Relaxed point defects in Mg2SeS (R3m)

Each is one defect in a periodic cell, named by the atoms that it adds and removes. Nearby atoms may have rearranged, and its site needn't be the most stable one. Unless it was free, the lattice is the bulk crystal's, which may come from another functional.

Se in place of one Mg atom (Mg23S12Se13, charge -4), loosely relaxed in r2SCAN+rVV10:
48
Lattice="-8.1822 2.362 -6.6859 -2.0455 -8.267 -6.6859 -10.2277 1.181 6.6859" pbc="T T T"
Mg -10.274 -3.695 -10.385
S -9.586 -6.022 -10.196
Se -5.05 -6.958 -8.472
Se -14.249 -3.569 -7.859
Se -10.207 -3.462 -7.68
Se -6.165 -3.504 -7.618
Se -8.22 0.145 -7.569
Mg -16.453 -4.677 -7.103
Mg -12.212 -4.739 -6.884
Mg -8.217 -4.766 -6.76
Mg -14.297 -1.275 -6.757
Mg -4.194 -5.051 -6.725
Mg -10.139 -1.137 -6.681
Mg -6.272 -1.106 -6.601
Se -3.757 -7.253 -5.419
S -16.238 -4.583 -4.733
S -12.101 -4.672 -4.451
S -8.001 -4.725 -4.297
S -14.32 -1.311 -4.303
S -18.402 -1.196 -4.323
S -3.97 -4.322 -4.227
S -10.091 -1.147 -4.22
S -6.034 -1.074 -4.137
Mg -14.228 -5.814 -3.977
S -12.429 2.07 -3.953
Mg -5.74 -6.072 -3.805
Mg -10.079 -5.915 -3.592
Mg -12.169 -2.342 -3.574
Mg -9.864 1.393 -3.635
Mg -16.404 -2.463 -3.543
Mg -8.032 -2.366 -3.493
Mg -14.473 1.008 -3.467
Mg -3.968 -2.116 -3.375
Mg -5.45 1.21 -3.037
Se -10.405 -5.985 -1.124
Se -12.358 -2.535 -1.025
Se -10.262 1.107 -0.986
Se -8.213 -2.456 -0.923
Se -14.393 1.07 -0.918
Se -4.075 -2.343 -0.8
Se -6.136 1.009 -0.446
Mg -10.282 -3.731 -0.089
Mg -12.314 -0.149 -0.138
Mg -8.287 -0.092 0.046
Mg -3.869 -0.012 0.292
S -12.154 0.019 2.275
S -8.262 -0.084 2.475
Mg -10.278 -1.25 3.299

Se in place of one Mg atom (Mg23S12Se13, charge -1, atomic moments summing to 0.6 μB), relaxed in r2SCAN+rVV10:
48
Lattice="-8.1822 2.362 -6.6859 -2.0455 -8.267 -6.6859 -10.2277 1.181 6.6859" pbc="T T T"
S -10.236 -5.922 -10.96
Mg -10.234 -3.585 -10.176
Se -6.136 -3.512 -7.659
Se -4.126 -7.071 -7.621
Se -10.257 -3.561 -7.607
Se -14.329 -3.53 -7.618
Se -8.244 -0.015 -7.583
Mg -16.417 -4.667 -6.715
Mg -8.179 -4.697 -6.7
Mg -10.279 -1.205 -6.663
Mg -12.313 -4.707 -6.589
S -16.414 -4.66 -4.259
S -4.043 -4.725 -4.252
S -7.831 -4.495 -4.319
S -18.462 -1.221 -4.28
S -6.146 -1.107 -4.258
S -12.195 2.345 -4.27
S -12.429 -4.653 -4.234
S -10.264 -1.181 -4.228
S -14.301 -1.115 -4.245
Se -9.34 -6.511 -3.883
Mg -6.078 -5.938 -3.48
Mg -14.356 -5.835 -3.517
Mg -12.33 -2.395 -3.493
Mg -4.157 -2.369 -3.506
Mg -16.348 -2.291 -3.533
Mg -8.19 -2.256 -3.468
Mg -10.206 1.161 -3.484
Mg -6.133 1.235 -3.486
Mg -14.284 1.275 -3.472
Se -10.257 -5.906 -1.014
Se -8.206 -2.354 -0.932
Se -4.119 -2.366 -0.942
Se -12.298 -2.325 -0.914
Se -14.331 1.213 -0.911
Se -10.246 1.209 -0.92
Se -6.163 1.181 -0.905
Mg -12.274 -7.059 -0.055
Mg -10.263 -3.573 -0.059
Mg -14.334 -3.529 -0.01
Mg -6.162 -3.536 0.007
Mg -16.38 0.021 -0.021
Mg -12.288 0.025 0.011
Mg -8.23 0.003 0.015
Mg -4.094 -0.004 -0.014
S -8.312 -0.444 2.4
S -12.368 0.025 2.451
Mg -10.437 -1.265 3.243

Se in place of one Mg atom (Mg23S12Se13, charge -3, atomic moments summing to 0.7 μB), loosely relaxed in r2SCAN+rVV10:
48
Lattice="-8.1822 2.362 -6.6859 -2.0455 -8.267 -6.6859 -10.2277 1.181 6.6859" pbc="T T T"
Mg -10.266 -3.709 -10.387
S -9.846 -6.072 -10.163
Se -4.81 -6.861 -8.372
Se -14.299 -3.515 -7.662
Se -10.186 -3.452 -7.698
Se -6.082 -3.532 -7.557
Se -8.152 0.076 -7.641
Mg -16.476 -4.689 -6.968
Mg -12.191 -4.726 -6.886
Mg -8.185 -4.718 -6.757
Mg -4.061 -5.085 -6.654
Mg -10.118 -1.117 -6.725
Mg -6.216 -1.135 -6.664
Se -3.305 -7.552 -5.857
S -16.304 -4.665 -4.567
S -12.15 -4.695 -4.452
S -8.145 -4.648 -4.287
S -18.387 -1.266 -4.315
S -14.309 -1.227 -4.253
S -10.185 -1.127 -4.255
S -4.091 -4.591 -4.179
S -6.041 -1.139 -4.181
Mg -14.216 -5.919 -3.965
S -12.373 2.341 -4.031
Mg -10.058 1.355 -3.673
Mg -10.162 -5.92 -3.562
Mg -6.1 -5.864 -3.538
Mg -16.352 -2.455 -3.468
Mg -12.215 -2.381 -3.548
Mg -8.125 -2.289 -3.497
Mg -14.395 1.131 -3.48
Mg -4.021 -2.294 -3.413
Mg -5.673 1.141 -3.174
Se -10.353 -5.985 -1.098
Se -12.306 -2.53 -0.987
Se -10.301 1.127 -0.982
Se -8.194 -2.39 -0.934
Se -14.334 1.108 -0.934
Se -4.056 -2.301 -0.836
Se -6.055 1.069 -0.579
Mg -10.22 -3.723 -0.089
Mg -12.3 -0.157 -0.113
Mg -6.107 -3.527 -0.014
Mg -8.242 -0.005 -0.024
Mg -3.766 0.049 0.224
S -12.211 -0.088 2.312
S -8.229 -0.057 2.413
Mg -10.225 -1.294 3.243

Mg in place of one S atom (Mg25S11Se12, charge +4), relaxed in r2SCAN+rVV10:
48
Lattice="-8.1822 2.362 -6.6859 -2.0455 -8.267 -6.6859 -10.2277 1.181 6.6859" pbc="T T T"
Mg -10.129 -2.598 -10.023
Mg -10.29 -5.942 -8.63
Se -4.246 -7.05 -7.737
Se -10.23 -3.631 -7.698
Se -14.358 -3.482 -7.681
Se -6.046 -3.486 -7.694
Se -8.227 -0.147 -7.732
Mg -16.37 -4.707 -6.776
Mg -12.453 -4.667 -6.678
Mg -7.994 -4.611 -6.669
Mg -10.304 -1.099 -6.678
S -4.067 -4.766 -4.367
S -6.158 -1.137 -4.363
S -12.195 -4.831 -4.314
S -8.096 -4.671 -4.292
S -16.214 -4.631 -4.346
S -10.269 -1.301 -4.298
S -18.254 -1.097 -4.346
S -14.159 -1.088 -4.265
S -12.403 2.39 -4.296
Mg -14.238 -5.896 -3.618
Mg -12.285 -2.552 -3.574
Mg -4.223 -2.44 -3.644
Mg -14.493 1.265 -3.573
Mg -6.108 -5.893 -3.524
Mg -10.094 -5.827 -3.522
Mg -16.222 -2.28 -3.539
Mg -8.158 -2.338 -3.524
Mg -5.254 0.789 -3.323
Mg -11.409 0.503 -3.217
Se -4.111 -2.371 -1.076
Se -10.264 -5.923 -0.959
Se -8.151 -2.421 -0.995
Se -12.2 -2.303 -1.033
Se -14.227 1.216 -1.033
Se -10.229 1.182 -1.02
Se -6.215 1.226 -1.004
Mg -10.215 -3.553 -0.09
Mg -14.236 -3.507 -0.127
Mg -16.29 0.059 -0.121
Mg -6.108 -3.523 -0.014
Mg -8.226 -0.181 0.013
Mg -4.06 -0.105 0.012
Mg -12.37 -0.058 0.074
S -8.24 0.122 2.376
S -12.342 -0.039 2.463
Mg -10.183 -1.117 3.073
Mg -10.334 1.123 5.975

Mg in place of one S atom (Mg25S11Se12, charge -2), relaxed in r2SCAN+rVV10:
48
Lattice="-8.1822 2.362 -6.6859 -2.0455 -8.267 -6.6859 -10.2277 1.181 6.6859" pbc="T T T"
Mg -10.153 -5.87 -12.406
Mg -10.124 -3.362 -10.669
Mg -10.249 -5.926 -9.571
Se -10.236 -3.637 -7.798
Se -14.324 -3.551 -7.64
Se -6.136 -3.543 -7.624
Se -3.997 -7.177 -7.456
Se -8.216 0.123 -7.461
Mg -10.203 -1.261 -6.754
Mg -4.1 -4.779 -6.667
Mg -16.398 -4.71 -6.669
Mg -12.287 -4.743 -6.694
Mg -8.183 -4.725 -6.71
Mg -6.189 -1.161 -6.667
S -8.151 -4.707 -4.266
S -10.354 -1.414 -4.323
S -6.071 -1.314 -4.25
S -12.205 -4.787 -4.25
S -16.032 -4.707 -4.247
S -4.166 -4.608 -4.249
S -14.352 -1.199 -4.249
S -18.229 -0.906 -4.248
Mg -5.922 1.171 -3.994
Mg -10.416 1.072 -3.907
Mg -6.098 -5.932 -3.527
Mg -12.368 -2.455 -3.474
Mg -16.421 -2.396 -3.503
Mg -8.189 -2.315 -3.529
Mg -14.446 1.147 -3.476
Mg -10.146 -5.859 -3.408
Mg -4.064 -2.351 -3.44
Mg -14.166 -5.953 -3.327
Se -6.225 1.22 -1.117
Se -8.195 -2.363 -0.957
Se -10.246 1.172 -1.005
Se -10.284 -5.938 -0.87
Se -12.293 -2.362 -0.908
Se -4.095 -2.363 -0.883
Se -14.331 1.166 -0.909
Mg -4.148 0.063 -0.068
Mg -10.235 -3.579 0.015
Mg -6.158 -3.553 -0.013
Mg -12.266 0.007 0.031
Mg -8.208 -0.003 -0.012
S -4.354 0.009 2.364
S -8.204 0.089 2.432
S -12.255 0.011 2.481
Mg -10.194 -1.027 3.355

Mg in place of one S atom (Mg25S11Se12, charge -4), relaxed in r2SCAN+rVV10:
48
Lattice="-8.1822 2.362 -6.6859 -2.0455 -8.267 -6.6859 -10.2277 1.181 6.6859" pbc="T T T"
Mg -10.246 -4.067 -10.962
Mg -10.211 -5.881 -8.738
Se -4.125 -7.053 -7.844
Se -8.158 -0.04 -7.833
Se -14.395 -3.557 -7.552
Se -6.024 -3.493 -7.57
Se -10.164 -3.469 -7.438
Mg -16.576 -4.708 -6.692
Mg -14.345 -1.193 -6.65
Mg -4.018 -4.854 -6.625
Mg -8.052 -4.653 -6.609
Mg -12.283 -4.591 -6.625
Mg -6.208 -1.082 -6.632
Mg -8.244 2.338 -6.556
Mg -10.13 -0.915 -6.512
S -16.342 -4.672 -4.296
S -18.349 -1.188 -4.279
Mg -6.602 1.435 -4.269
S -12.297 -4.71 -4.228
S -8.088 -4.674 -4.201
S -4.117 -4.706 -4.208
S -14.323 -1.186 -4.203
S -6.143 -1.204 -4.212
Mg -9.825 1.43 -4.222
S -10.274 -1.279 -4.105
S -12.395 2.368 -4.107
Mg -10.169 -5.876 -3.705
Mg -14.378 -5.904 -3.636
Mg -16.393 -2.383 -3.457
Mg -4.154 -2.391 -3.462
Mg -6.078 -5.93 -3.443
Mg -12.292 -2.384 -3.428
Mg -8.175 -2.308 -3.441
Mg -14.358 1.171 -3.428
Se -10.257 -5.938 -1.232
Se -8.247 -2.435 -0.863
Se -4.126 -2.381 -0.877
Se -12.271 -2.35 -0.881
Se -14.308 1.169 -0.878
Se -6.052 1.196 -0.763
Se -10.146 1.233 -0.685
Mg -10.338 -3.765 0.012
Mg -12.246 0.011 -0.006
Mg -8.082 -0.083 0.051
Mg -3.824 -0.045 0.17
S -12.329 -0.033 2.412
S -8.188 -0.031 2.45
Mg -10.258 -1.232 3.058

Mg in place of one S atom (Mg25S11Se12, charge +3, atomic moments summing to 0.2 μB), relaxed in r2SCAN+rVV10:
48
Lattice="-8.1822 2.362 -6.6859 -2.0455 -8.267 -6.6859 -10.2277 1.181 6.6859" pbc="T T T"
Mg -10.164 -3.003 -10.211
Mg -10.279 -5.935 -8.911
Se -10.23 -3.625 -7.712
Se -14.317 -3.502 -7.688
Se -6.094 -3.518 -7.705
Se -4.159 -7.05 -7.639
Se -8.186 -0.074 -7.638
Mg -16.326 -4.71 -6.766
Mg -12.387 -4.669 -6.663
Mg -8.058 -4.65 -6.681
Mg -10.272 -1.154 -6.736
S -4.109 -4.705 -4.352
S -6.128 -1.205 -4.351
S -12.235 -4.8 -4.279
S -16.224 -4.665 -4.329
S -8.15 -4.702 -4.29
S -10.271 -1.324 -4.327
S -18.29 -1.087 -4.33
S -14.244 -1.136 -4.286
S -12.424 2.4 -4.329
Mg -4.12 -2.38 -3.572
Mg -16.283 -2.314 -3.555
Mg -14.261 -5.918 -3.522
Mg -10.159 -5.863 -3.501
Mg -6.127 -5.882 -3.539
Mg -12.318 -2.493 -3.549
Mg -8.16 -2.361 -3.539
Mg -5.63 0.963 -3.519
Mg -14.459 1.21 -3.548
Mg -11.071 0.698 -3.369
Se -8.147 -2.379 -1.002
Se -4.097 -2.366 -1.021
Se -12.218 -2.311 -1.003
Se -14.248 1.205 -1.003
Se -10.195 1.202 -1.017
Se -6.21 1.222 -1.024
Se -10.22 -5.899 -0.925
Mg -14.271 -3.481 -0.103
Mg -10.198 -3.515 -0.08
Mg -4.09 -0.052 -0.051
Mg -16.286 0.012 -0.102
Mg -6.119 -3.531 -0.034
Mg -8.194 -0.124 0.025
Mg -12.32 -0.026 0.042
S -12.29 -0.007 2.444
S -8.233 0.073 2.409
Mg -10.215 -1.123 3.165
Mg -10.265 1.161 6.285

Mg in place of one S atom (Mg25S11Se12, charge -1, atomic moments summing to 0.2 μB), relaxed in r2SCAN+rVV10:
48
Lattice="-8.1822 2.362 -6.6859 -2.0455 -8.267 -6.6859 -10.2277 1.181 6.6859" pbc="T T T"
Mg -10.073 -5.966 -12.48
Mg -10.286 -3.379 -10.523
Mg -10.195 -5.989 -9.496
Se -10.227 -3.62 -7.771
Se -14.322 -3.549 -7.646
Se -6.15 -3.536 -7.641
Se -8.199 0.101 -7.486
Se -3.954 -7.185 -7.44
Mg -4.115 -4.763 -6.721
Mg -16.381 -4.703 -6.652
Mg -12.288 -4.736 -6.707
Mg -8.173 -4.717 -6.689
Mg -10.196 -1.236 -6.741
Mg -6.166 -1.163 -6.674
S -12.198 -4.755 -4.263
S -4.2 -4.602 -4.296
S -6.073 -1.352 -4.257
S -10.323 -1.291 -4.301
S -14.348 -1.182 -4.256
S -16.041 -4.706 -4.226
S -8.203 -4.712 -4.248
S -18.346 -1.032 -4.243
Mg -5.871 1.096 -3.989
Mg -10.511 1.167 -3.836
Mg -6.135 -5.9 -3.526
Mg -16.401 -2.379 -3.51
Mg -12.335 -2.414 -3.492
Mg -8.201 -2.327 -3.517
Mg -4.038 -2.346 -3.463
Mg -14.447 1.158 -3.473
Mg -10.191 -5.886 -3.378
Mg -14.143 -5.943 -3.325
Se -10.197 1.18 -1.059
Se -6.212 1.227 -1.117
Se -12.285 -2.358 -0.924
Se -8.182 -2.359 -0.947
Se -4.082 -2.362 -0.906
Se -14.311 1.183 -0.911
Se -10.296 -5.933 -0.814
Mg -4.124 0.062 -0.104
Mg -10.224 -3.55 0.002
Mg -6.14 -3.55 -0.019
Mg -12.249 0.008 -0.001
Mg -8.181 -0.013 0.005
S -4.377 0.05 2.33
S -12.239 0.025 2.45
S -8.232 0.057 2.444
Mg -10.224 -1.102 3.321

Mg in place of one S atom (Mg25S11Se12, charge -3, atomic moments summing to 0.3 μB), relaxed in r2SCAN+rVV10:
48
Lattice="-8.1822 2.362 -6.6859 -2.0455 -8.267 -6.6859 -10.2277 1.181 6.6859" pbc="T T T"
Mg -10.37 -4.026 -10.889
Mg -10.133 -5.844 -8.684
Se -4.139 -7.056 -7.816
Se -8.171 -0.052 -7.807
Se -14.35 -3.542 -7.57
Se -6.072 -3.515 -7.622
Se -10.157 -3.504 -7.393
Mg -4.056 -4.805 -6.677
Mg -16.487 -4.701 -6.731
Mg -14.318 -1.18 -6.66
Mg -6.183 -1.128 -6.681
Mg -12.289 -4.636 -6.605
Mg -10.139 -1.033 -6.567
Mg -8.282 2.314 -6.552
Mg -8.043 -4.648 -6.518
S -16.43 -4.721 -4.323
S -4.13 -4.661 -4.254
S -18.439 -1.239 -4.313
S -6.108 -1.24 -4.256
S -12.305 -4.703 -4.204
S -14.349 -1.201 -4.217
Mg -6.625 1.306 -4.2
S -8.115 -4.69 -4.116
S -10.249 -1.174 -4.142
Mg -9.752 1.466 -4.134
S -12.285 2.338 -4.143
Mg -14.412 -5.888 -3.621
Mg -10.209 -5.897 -3.598
Mg -6.051 -5.941 -3.46
Mg -16.443 -2.409 -3.506
Mg -4.099 -2.361 -3.468
Mg -12.27 -2.341 -3.467
Mg -8.172 -2.278 -3.461
Mg -14.304 1.169 -3.467
Se -10.288 -5.945 -1.1
Se -8.202 -2.396 -0.885
Se -4.091 -2.363 -0.878
Se -12.268 -2.347 -0.912
Se -14.301 1.172 -0.911
Se -10.15 1.227 -0.779
Se -6.074 1.218 -0.713
Mg -10.273 -3.672 -0.036
Mg -12.241 0.014 -0.014
Mg -8.119 -0.063 0.078
Mg -3.924 0.001 0.117
S -12.291 -0.011 2.404
S -8.183 -0.041 2.481
Mg -10.261 -1.27 3.073

Mg in place of one Se atom (Mg25S12Se11, charge +2), relaxed in r2SCAN+rVV10:
48
Lattice="-8.1822 2.362 -6.6859 -2.0455 -8.267 -6.6859 -10.2277 1.181 6.6859" pbc="T T T"
S -10.164 -5.869 -10.88
Mg -10.244 -3.548 -10.04
Se -4.016 -7.061 -7.582
Se -14.577 -3.486 -7.609
Se -5.982 -3.453 -7.577
Se -8.123 0.054 -7.58
Se -10.262 -3.625 -7.396
Mg -20.331 -4.651 -6.654
Mg -12.589 -4.583 -6.684
Mg -7.953 -4.597 -6.708
Mg -4.004 -4.716 -6.597
Mg -16.639 -4.641 -6.62
Mg -14.274 -1.165 -6.625
Mg -10.18 -1.127 -6.605
Mg -10.266 -5.93 -5.589
S -12.148 -4.807 -4.189
S -8.363 -4.837 -4.214
S -16.403 -4.715 -4.177
S -18.422 -1.215 -4.177
S -14.287 -1.171 -4.194
S -10.204 -1.143 -4.165
S -12.22 2.351 -4.164
S -4.112 -4.746 -4.147
S -6.164 -1.194 -4.147
Mg -14.331 -5.927 -3.467
Mg -6.179 -5.924 -3.483
Mg -8.214 -2.403 -3.486
Mg -16.338 -2.347 -3.454
Mg -12.228 -2.352 -3.432
Mg -4.101 -2.371 -3.436
Mg -14.277 1.2 -3.431
Mg -10.15 1.217 -3.415
Mg -6.147 1.166 -3.358
Mg -10.254 -5.949 -2.61
Se -8.255 -2.623 -0.923
Se -12.183 -2.382 -0.87
Se -4.066 -2.354 -0.871
Se -14.295 1.274 -0.871
Se -10.107 1.242 -0.748
Se -6.217 1.187 -0.714
Mg -8.203 -0.35 -0.001
Mg -12.263 0.012 0.045
Mg -10.296 -3.796 0.07
Mg -4.015 0.005 0.081
Mg -16.313 0.073 0.089
S -12.289 -0.008 2.476
S -8.185 0.144 2.5
Mg -10.255 -1.178 3.224

Mg in place of one Se atom (Mg25S12Se11, charge +4), loosely relaxed in r2SCAN+rVV10:
48
Lattice="-8.1822 2.362 -6.6859 -2.0455 -8.267 -6.6859 -10.2277 1.181 6.6859" pbc="T T T"
S -10.304 -5.953 -10.707
Mg -10.29 -3.601 -10.056
Se -3.887 -7.027 -7.696
Se -5.932 -3.42 -7.664
Se -8.028 0.157 -7.688
Se -14.353 -3.407 -7.638
Se -10.184 -3.625 -7.456
Mg -12.401 -4.617 -6.677
Mg -7.909 -4.565 -6.746
Mg -10.127 -1.241 -6.689
Mg -16.099 -4.804 -6.603
Mg -14.13 -1.078 -6.645
Mg -9.085 1.853 -6.152
Mg -10.081 -5.831 -4.908
S -8.076 -4.669 -4.31
S -16.553 -4.617 -4.273
S -18.412 -1.403 -4.272
S -12.141 2.402 -4.255
S -4.01 -4.67 -4.202
S -14.197 -1.119 -4.232
S -10.123 -1.105 -4.248
S -6.046 -1.142 -4.196
S -12.257 -4.834 -4.123
Mg -14.597 -5.75 -3.575
Mg -6.066 -5.865 -3.532
Mg -16.226 -2.284 -3.513
Mg -12.151 -2.31 -3.488
Mg -8.106 -2.332 -3.528
Mg -14.201 1.25 -3.488
Mg -4.034 -2.333 -3.413
Mg -6.213 1.155 -3.37
Mg -10.27 1.145 -3.197
Se -8.082 -2.475 -0.949
Se -12.18 -2.298 -0.929
Se -3.898 -2.256 -0.871
Se -14.217 1.234 -0.927
Se -6.187 1.26 -0.767
Se -10.134 1.222 -0.662
Mg -8.143 -0.181 0.016
Mg -4.093 0.112 -0.012
Mg -14.187 -3.463 0.06
Mg -10.172 -3.265 0.087
Mg -12.216 0.034 0.101
Mg -16.227 0.078 0.066
S -12.117 0.085 2.592
S -8.264 0.058 2.568
Mg -10.238 -1.51 3.126
Mg -10.153 1.218 4.01

Mg in place of one Se atom (Mg25S12Se11, charge -2), relaxed in r2SCAN+rVV10:
48
Lattice="-8.1822 2.362 -6.6859 -2.0455 -8.267 -6.6859 -10.2277 1.181 6.6859" pbc="T T T"
S -10.282 -5.902 -10.861
Mg -10.312 -3.57 -10.178
Se -8.143 0.12 -7.66
Se -14.582 -3.601 -7.624
Se -10.328 -3.466 -7.61
Se -6.151 -3.519 -7.588
Se -3.837 -7.132 -7.498
Mg -12.424 -4.651 -6.723
Mg -8.261 -4.689 -6.73
Mg -10.208 -1.087 -6.727
Mg -19.766 -4.308 -6.609
Mg -16.865 -4.511 -6.486
S -12.268 -4.674 -4.319
S -8.232 -4.614 -4.31
S -14.276 -1.357 -4.328
S -10.241 -1.13 -4.277
S -6.124 -1.129 -4.259
S -12.272 2.371 -4.293
S -4.183 -4.729 -4.231
S -18.471 -1.301 -4.198
S -16.199 -4.78 -4.071
Mg -14.163 0.941 -3.615
Mg -6.105 1.28 -3.598
Mg -6.298 -5.886 -3.498
Mg -16.371 -2.406 -3.476
Mg -12.237 -2.399 -3.455
Mg -4.117 -2.357 -3.514
Mg -8.174 -2.301 -3.524
Mg -10.241 1.21 -3.471
Mg -14.148 -5.924 -3.374
Mg -10.287 -5.245 -2.825
Se -8.262 -2.385 -0.979
Se -14.282 1.17 -1.036
Se -6.096 1.194 -0.959
Se -12.266 -2.313 -0.895
Se -4.133 -2.334 -0.941
Se -10.212 1.217 -0.898
Mg -10.295 -3.903 -0.06
Mg -6.215 -3.579 -0.087
Mg -3.98 0.067 -0.06
Mg -14.296 -3.544 -0.018
Mg -12.264 0.02 -0.004
Mg -8.149 -0.031 -0.043
Mg -16.342 0.056 -0.014
S -8.152 -0.568 2.313
S -12.282 -0.008 2.45
Mg -10.33 -1.358 3.131
Mg -8.063 0.356 4.604

Mg in place of one Se atom (Mg25S12Se11, charge -4), loosely relaxed in r2SCAN+rVV10:
48
Lattice="-8.1822 2.362 -6.6859 -2.0455 -8.267 -6.6859 -10.2277 1.181 6.6859" pbc="T T T"
S -10.498 -5.853 -10.539
Mg -10.258 -3.442 -10.17
Se -14.035 -3.661 -7.749
Se -6.063 -3.463 -7.748
Se -8.231 0.194 -7.662
Mg -18.4 -5.006 -7.582
Se -10.124 -3.421 -7.576
Se -4.245 -7.175 -7.495
Mg -8.075 -4.754 -6.855
Mg -10.298 -1.024 -6.752
Mg -12.073 -4.778 -6.679
Mg -14.732 -1.445 -6.668
Mg -16.132 -4.247 -6.324
Mg -2.091 -7.597 -6.199
S -8.124 -4.701 -4.405
Mg -6.132 1.449 -4.404
S -4.129 -4.645 -4.307
S -14.223 -1.157 -4.251
S -10.26 -1.134 -4.304
S -6.167 -1.14 -4.341
S -12.374 2.375 -4.315
S -12.144 -4.74 -4.245
S -18.43 -1.148 -4.144
S -16.065 -4.851 -3.941
Mg -16.333 -2.399 -3.789
Mg -6.14 -5.89 -3.566
Mg -8.178 -2.34 -3.607
Mg -4.166 -2.298 -3.481
Mg -14.36 1.179 -3.477
Mg -12.248 -2.377 -3.425
Mg -10.434 1.158 -3.381
Mg -14.069 -6.012 -3.341
Mg -10.077 -5.953 -3.329
Se -6.218 1.193 -1.151
Se -8.374 -2.458 -1.102
Se -12.133 -2.557 -0.892
Se -4.325 -2.449 -0.919
Se -14.279 1.268 -0.917
Se -10.312 1.113 -0.832
Mg -8.171 -0.108 -0.205
Mg -14.29 -3.55 -0.093
Mg -4.318 -0.047 -0.087
Mg -16.399 0.08 -0.087
Mg -12.346 -0.182 -0.048
Mg -10.062 -4.452 0.087
S -8.167 -0.095 2.238
S -12.283 -0.045 2.437
Mg -10.201 -1.189 3.139

Mg in place of one Se atom (Mg25S12Se11, charge +3, atomic moments summing to 0.2 μB), relaxed in r2SCAN+rVV10:
48
Lattice="-8.1822 2.362 -6.6859 -2.0455 -8.267 -6.6859 -10.2277 1.181 6.6859" pbc="T T T"
S -10.179 -5.879 -10.816
Mg -10.259 -3.538 -10.032
Se -4.049 -7.039 -7.573
Se -14.568 -3.465 -7.632
Se -5.966 -3.445 -7.571
Se -8.12 0.011 -7.572
Se -10.254 -3.634 -7.407
Mg -12.573 -4.57 -6.722
Mg -7.937 -4.586 -6.735
Mg -4.015 -4.708 -6.564
Mg -14.255 -1.15 -6.618
Mg -10.196 -1.155 -6.606
Mg -6.084 -1.125 -6.564
Mg -16.338 -4.817 -6.497
Mg -8.375 2.25 -6.508
Mg -10.256 -5.926 -5.706
S -12.137 -4.811 -4.217
S -8.364 -4.836 -4.245
S -14.283 -1.167 -4.203
S -10.205 -1.14 -4.17
S -12.221 2.352 -4.171
S -16.376 -4.726 -4.111
S -4.115 -4.742 -4.132
S -18.416 -1.193 -4.107
S -6.162 -1.198 -4.132
Mg -6.184 -5.928 -3.514
Mg -12.224 -2.352 -3.472
Mg -8.222 -2.402 -3.514
Mg -14.28 1.208 -3.473
Mg -14.293 -5.945 -3.447
Mg -4.098 -2.369 -3.427
Mg -16.312 -2.335 -3.44
Mg -10.182 1.202 -3.379
Mg -6.144 1.147 -3.35
Mg -10.239 -5.924 -2.824
Se -8.236 -2.627 -0.945
Se -12.23 -2.374 -0.905
Se -4.055 -2.345 -0.869
Se -14.308 1.226 -0.906
Se -10.127 1.234 -0.746
Se -6.224 1.199 -0.724
Mg -8.191 -0.343 -0.041
Mg -12.27 0.004 0.046
Mg -4.049 0.009 0.079
Mg -10.296 -3.463 0.195
S -12.288 -0.01 2.474
S -8.184 0.151 2.465
Mg -10.248 -1.141 3.24

Mg in place of one Se atom (Mg25S12Se11, charge +1, atomic moments summing to 0.3 μB), relaxed in r2SCAN+rVV10:
48
Lattice="-8.1822 2.362 -6.6859 -2.0455 -8.267 -6.6859 -10.2277 1.181 6.6859" pbc="T T T"
S -10.197 -5.89 -10.809
Mg -10.217 -3.544 -10.06
Se -4.094 -7.054 -7.611
Se -14.516 -3.515 -7.613
Se -5.973 -3.445 -7.586
Se -8.111 0.225 -7.503
Se -10.228 -3.585 -7.405
Mg -16.688 -4.635 -6.768
Mg -7.944 -4.617 -6.748
Mg -14.317 -1.183 -6.65
Mg -12.524 -4.548 -6.649
Mg -10.142 -1.078 -6.613
Mg -10.241 -5.976 -5.553
S -8.312 -4.842 -4.274
S -16.424 -4.705 -4.27
S -12.118 -4.824 -4.17
S -4.103 -4.749 -4.161
S -14.281 -1.189 -4.215
S -10.199 -1.148 -4.167
S -12.232 2.335 -4.175
S -6.171 -1.208 -4.147
S -18.406 -1.14 -4.08
Mg -14.347 -5.895 -3.49
Mg -6.167 -5.937 -3.487
Mg -8.222 -2.434 -3.472
Mg -16.344 -2.349 -3.469
Mg -12.221 -2.365 -3.43
Mg -4.098 -2.376 -3.443
Mg -14.29 1.182 -3.431
Mg -10.172 1.204 -3.39
Mg -6.146 1.168 -3.385
Mg -10.088 -6.06 -2.529
Se -8.353 -2.714 -0.909
Se -4.082 -2.373 -0.874
Se -12.193 -2.325 -0.877
Se -14.275 1.223 -0.876
Se -6.244 1.155 -0.737
Se -10.11 1.262 -0.732
Mg -8.252 -0.409 -0.04
Mg -12.081 -6.731 0.096
Mg -14.201 -3.541 0.068
Mg -12.253 0.021 0.068
Mg -4.044 -0.007 0.067
Mg -16.339 0.095 0.074
Mg -10.471 -3.932 0.164
S -8.175 0.072 2.429
S -12.288 0.006 2.501
Mg -10.239 -1.126 3.298
